Relaxed point defects in Be2ZnTe3 (Cc)

Each is one defect in a periodic cell, named by the atoms that it adds and removes. Nearby atoms may have rearranged, and its site needn't be the most stable one. Unless it was free, the lattice is the bulk crystal's, which may come from another functional.

Sb in place of one Te atom (Be32SbTe47Zn16, charge -1), relaxed in r2SCAN+rVV10:
96
Lattice="4.6968 0 -13.3356 -14.1562 0 -0.0409 -7.0781 12.2831 -0.0205" pbc="T T T"
Be -9.444 1.029 -13.37
Be -5.943 3.116 -13.363
Zn -9.447 5.065 -13.363
Zn -13.014 11.239 -13.377
Zn -5.914 11.227 -13.355
Zn -2.391 5.075 -13.347
Te -7.136 1.137 -12.615
Te -0.064 1.145 -12.607
Te -10.676 7.276 -12.638
Te -3.605 7.287 -12.62
Te -10.706 2.942 -12.509
Te -3.628 2.936 -12.488
Te -6.99 5.146 -12.491
Te 0.078 5.132 -12.467
Te -14.234 9.077 -12.522
Te -7.16 9.088 -12.495
Te -10.539 11.271 -12.499
Te -3.453 11.28 -12.477
Be -14.183 9.163 -10.051
Zn -0.004 1.069 -9.991
Zn -7.154 1.168 -9.965
Be -10.59 3.03 -10.026
Be -3.575 3.019 -10.014
Be -7.126 5.092 -10.021
Be -0.019 5.131 -10.004
Zn -10.62 7.177 -10.02
Zn -3.565 7.195 -10.002
Be -7.11 9.176 -10.023
Be -10.637 11.269 -10.036
Be -3.543 11.271 -10.011
Te -11.87 4.997 -9.314
Te -4.784 5.005 -9.298
Te -15.378 11.137 -9.339
Te -8.319 11.155 -9.304
Te -4.636 0.996 -9.155
Te -8.158 7.165 -9.154
Te -11.873 9.331 -9.182
Te -4.801 9.345 -9.157
Te 2.451 1.009 -9.122
Sb -8.358 3.24 -9.147
Te -1.265 3.203 -9.146
Te -1.096 7.149 -9.138
Be -8.279 3.131 -6.75
Be -11.803 1.014 -6.715
Be -4.732 1.025 -6.705
Be -1.194 3.122 -6.684
Zn -11.786 5.082 -6.721
Zn -4.741 5.063 -6.704
Be -15.348 7.16 -6.726
Be -8.276 7.159 -6.706
Be -11.819 9.265 -6.718
Be -4.734 9.257 -6.695
Zn -8.268 11.226 -6.702
Zn -15.358 11.25 -6.748
Te -9.495 1.15 -5.966
Te -13.03 7.283 -5.98
Te -5.952 7.28 -5.962
Te -2.412 1.145 -5.949
Te -16.581 9.091 -5.859
Te -13.045 2.947 -5.848
Te -5.975 2.939 -5.819
Te -9.343 5.143 -5.808
Te -2.272 5.136 -5.804
Te -9.514 9.091 -5.833
Te -12.891 11.28 -5.835
Te -5.807 11.27 -5.81
Zn -9.458 1.058 -3.377
Be -12.985 3.024 -3.385
Be -5.906 3.023 -3.372
Be -9.451 5.133 -3.371
Zn -12.979 7.201 -3.378
Zn -5.906 7.2 -3.361
Be -16.529 9.164 -3.397
Be -9.452 9.171 -3.372
Be -12.983 11.27 -3.381
Be -5.901 11.265 -3.358
Zn -2.354 1.072 -3.346
Be -2.361 5.119 -3.35
Te -14.201 5 -2.642
Te -7.129 5 -2.619
Te -17.743 11.134 -2.648
Te -10.662 11.152 -2.631
Te -6.988 1.01 -2.479
Te 0.106 1.008 -2.455
Te -10.685 3.201 -2.496
Te -3.609 3.199 -2.478
Te -3.44 7.145 -2.473
Te -10.519 7.159 -2.487
Te -14.223 9.339 -2.512
Te -7.146 9.339 -2.489
Be -17.689 7.154 -0.054
Be -7.078 1.014 -0.022
Be -3.532 3.118 -0.016
Be -10.621 7.157 -0.035
Be -14.163 9.257 -0.042
Be -7.082 9.262 -0.02

Sb in place of one Te atom (Be32SbTe47Zn16, atomic moments summing to 0.6 μB), relaxed in r2SCAN+rVV10:
96
Lattice="4.6968 0 -13.3356 -14.1562 0 -0.0409 -7.0781 12.2831 -0.0205" pbc="T T T"
Zn -9.455 5.073 -13.37
Be -13 7.168 -13.384
Zn -13.012 11.243 -13.37
Te -0.068 1.14 -12.609
Te -7.159 1.168 -12.62
Te -10.683 7.281 -12.643
Te -3.604 7.285 -12.626
Te -3.625 2.944 -12.493
Te -10.718 2.95 -12.513
Te -6.982 5.146 -12.514
Te 0.078 5.139 -12.472
Te -14.247 9.101 -12.512
Te -7.165 9.094 -12.511
Te -10.545 11.282 -12.501
Te -3.453 11.279 -12.476
Be -7.058 5.073 -10.074
Be -14.176 9.184 -10.053
Be -7.096 9.16 -10.051
Be -10.635 11.262 -10.05
Zn -7.095 1.108 -10.013
Zn -0.021 1.063 -10.002
Be -10.614 3.02 -10.046
Be -3.553 3.031 -10.03
Be -0.02 5.136 -10.018
Zn -10.629 7.196 -10.037
Zn -3.55 7.214 -10.02
Be -3.559 11.276 -10.021
Te -11.869 5.007 -9.313
Te -4.758 5.011 -9.3
Te -8.325 11.134 -9.301
Te -15.4 11.177 -9.309
Sb -8.381 3.261 -9.153
Te -8.166 7.124 -9.166
Te -11.878 9.344 -9.18
Te -4.802 9.343 -9.158
Te -4.634 1.018 -9.141
Te 2.432 1.007 -9.126
Te -1.258 3.206 -9.148
Te -1.093 7.168 -9.131
Be -11.808 1.016 -6.715
Be -4.726 1.019 -6.685
Be -8.259 3.081 -6.742
Be -1.195 3.118 -6.685
Zn -11.796 5.079 -6.71
Zn -4.735 5.073 -6.693
Be -8.267 7.146 -6.711
Be -15.349 7.164 -6.717
Be -11.812 9.253 -6.717
Be -4.739 9.254 -6.695
Zn -15.359 11.228 -6.703
Zn -8.263 11.217 -6.696
Te -9.5 1.134 -5.951
Te -13.032 7.28 -5.978
Te -5.955 7.277 -5.958
Te -2.408 1.137 -5.945
Te -13.048 2.946 -5.848
Te -5.968 2.94 -5.815
Te -9.336 5.122 -5.828
Te -2.268 5.133 -5.806
Te -16.595 9.089 -5.846
Te -9.508 9.08 -5.844
Te -12.885 11.27 -5.837
Te -5.802 11.27 -5.811
Zn -9.45 1.059 -3.355
Be -12.987 3.031 -3.385
Be -5.905 3.025 -3.364
Be -9.441 5.122 -3.376
Zn -12.981 7.208 -3.373
Zn -5.906 7.206 -3.353
Be -16.529 9.171 -3.382
Be -9.447 9.169 -3.381
Be -12.982 11.267 -3.381
Be -5.907 11.269 -3.356
Zn -2.358 1.067 -3.34
Be -2.366 5.129 -3.349
Te -14.206 5.006 -2.642
Te -7.128 5.002 -2.624
Te -17.753 11.148 -2.639
Te -10.664 11.146 -2.639
Te -6.981 1.009 -2.478
Te 0.104 1.015 -2.455
Te -10.685 3.202 -2.504
Te -3.607 3.2 -2.482
Te -10.514 7.154 -2.5
Te -3.443 7.155 -2.463
Te -14.225 9.343 -2.51
Te -7.147 9.342 -2.493
Be -14.167 1.032 -0.041
Be -7.076 1.021 -0.026
Be -10.62 3.123 -0.048
Be -3.545 3.119 -0.022
Zn -7.081 5.08 -0.021
Be -10.612 7.169 -0.05
Be -14.167 9.258 -0.049
Be -7.087 9.263 -0.029
Zn -10.608 11.231 -0.032
